Relaxed structures from a DFT study of these cases:
- bis(2,4-dimethylpentadienyl)ruthenium adsorbed on a full inhibitor layer of aniline (bound by aniline → C6H6N* + ½ H2; 1.9 per nm²) on bare Ru(0001)
- the reaction Ru(dmpd)2 → C14H21Ru* + H* (by C-H scission; Ru(dmpd)2 = bis(2,4-dimethylpentadienyl)ruthenium) at a full inhibitor layer of aniline (bound by aniline → C6H6N* + ½ H2; 1.9 per nm²) on bare Ru(0001)
- the reaction [C6H5N]H* + Ru(dmpd)2 → [C6H5N]Ru(dmpd)* + Hdmpd (Ru(dmpd)2 = bis(2,4-dimethylpentadienyl)ruthenium) at a full inhibitor layer of aniline (bound by aniline → C6H6N* + ½ H2; 1.9 per nm²) on bare Ru(0001)
- bis(2,4-dimethylpentadienyl)ruthenium adsorbed on a full inhibitor layer of aniline (bound by aniline → C6H6N* + ½ H2; 1.9 per nm²), less one molecule per cell, on bare Ru(0001)
- the reaction Ru(dmpd)2 → C14H21Ru* + H* (by C-H scission; Ru(dmpd)2 = bis(2,4-dimethylpentadienyl)ruthenium) at a full inhibitor layer of aniline (bound by aniline → C6H6N* + ½ H2; 1.9 per nm²), less one molecule per cell, on bare Ru(0001)

They can include metastable forms and reference structures, such as a clean host or a free molecule. Learned potentials proposed many of the starting structures, and made any amorphous part.

A slab (C12H12N2Ru100), relaxed in r2SCAN+rVV10 with the first 50 atoms held:
126
Lattice="13.485 0 0 -6.7425 11.6784 0 0 0 22.5" pbc="T T F"
Ru 0 1.557 6
Ru 2.697 1.557 6
Ru 5.394 1.557 6
Ru 8.091 1.557 6
Ru 10.788 1.557 6
Ru -1.349 3.893 6
Ru 1.348 3.893 6
Ru 4.045 3.893 6
Ru 6.742 3.893 6
Ru 9.439 3.893 6
Ru -2.697 6.229 6
Ru 0 6.229 6
Ru 2.697 6.229 6
Ru 5.394 6.229 6
Ru 8.091 6.229 6
Ru -4.046 8.564 6
Ru -1.349 8.564 6
Ru 1.348 8.564 6
Ru 4.045 8.564 6
Ru 6.742 8.564 6
Ru -5.394 10.9 6
Ru -2.697 10.9 6
Ru 0 10.9 6
Ru 2.697 10.9 6
Ru 5.394 10.9 6
Ru 1.348 0.779 8.126
Ru 4.045 0.779 8.126
Ru 6.742 0.779 8.126
Ru 9.439 0.779 8.126
Ru 12.136 0.779 8.126
Ru 0 3.114 8.126
Ru 2.697 3.114 8.126
Ru 5.394 3.114 8.126
Ru 8.091 3.114 8.126
Ru 10.788 3.114 8.126
Ru -1.349 5.45 8.126
Ru 1.348 5.45 8.126
Ru 4.045 5.45 8.126
Ru 6.742 5.45 8.126
Ru 9.439 5.45 8.126
Ru -2.697 7.786 8.126
Ru 0 7.786 8.126
Ru 2.697 7.786 8.126
Ru 5.394 7.786 8.126
Ru 8.091 7.786 8.126
Ru -4.046 10.121 8.126
Ru -1.349 10.121 8.126
Ru 1.348 10.121 8.126
Ru 4.045 10.121 8.126
Ru 6.742 10.121 8.126
Ru 2.686 1.563 10.246
Ru -1.344 3.891 10.247
Ru 1.348 3.898 10.243
Ru 4.05 3.893 10.248
Ru 6.746 3.884 10.244
Ru 5.391 6.229 10.227
Ru 4.041 8.566 10.242
Ru -2.697 10.9 10.227
Ru -0.005 1.563 10.261
Ru 5.396 1.551 10.259
Ru 8.096 1.553 10.259
Ru 10.795 1.558 10.253
Ru 9.445 3.895 10.255
Ru -2.695 6.228 10.264
Ru 0.007 6.226 10.256
Ru 2.699 6.234 10.252
Ru 8.087 6.232 10.263
Ru -4.044 8.561 10.263
Ru -1.348 8.554 10.251
Ru 1.348 8.567 10.257
Ru 6.744 8.562 10.251
Ru -5.394 10.904 10.256
Ru 0 10.905 10.264
Ru 2.701 10.905 10.253
Ru 5.397 10.902 10.251
Ru 1.307 0.818 12.311
Ru 4.025 0.829 12.312
Ru 6.77 0.799 12.347
Ru 9.475 0.777 12.299
Ru 12.142 0.769 12.308
Ru 0.011 3.118 12.306
Ru 2.65 3.139 12.279
Ru 5.398 3.115 12.291
Ru 8.148 3.101 12.285
Ru 10.793 3.118 12.305
Ru 1.324 5.442 12.298
Ru 4.028 5.437 12.34
Ru 6.776 5.404 12.329
Ru 9.485 5.426 12.292
Ru -1.336 5.453 12.307
Ru -2.661 7.733 12.306
Ru 0.032 7.749 12.296
Ru 2.657 7.819 12.31
Ru 5.384 7.825 12.321
Ru -4.05 10.13 12.32
Ru -1.319 10.082 12.339
Ru 1.397 10.102 12.291
Ru 4.041 10.161 12.296
Ru 6.716 10.158 12.289
Ru 8.111 7.786 12.357
C 2.946 0.033 14.415
C 5.442 0.066 14.436
C 4.173 0.772 14.445
C 5.498 4.829 14.433
C 4.307 6.983 14.433
C 6.8 6.956 14.442
C -2.56 9.592 14.448
N 6.586 0.807 14.468
C 6.762 5.508 14.481
C 4.258 5.551 14.489
C 5.552 7.698 14.453
N 7.968 7.656 14.484
C -3.817 10.281 14.471
C -1.31 10.292 14.491
H 2.03 0.564 14.684
H 5.495 3.772 14.709
H 8.732 7.03 14.743
H 3.407 7.531 14.713
H -2.556 8.534 14.72
H 7.377 0.244 14.777
H -4.688 9.758 14.85
H 4.177 1.778 14.851
H 7.627 4.983 14.877
H 3.381 5.069 14.908
H 5.584 8.7 14.869
H -0.433 9.792 14.891
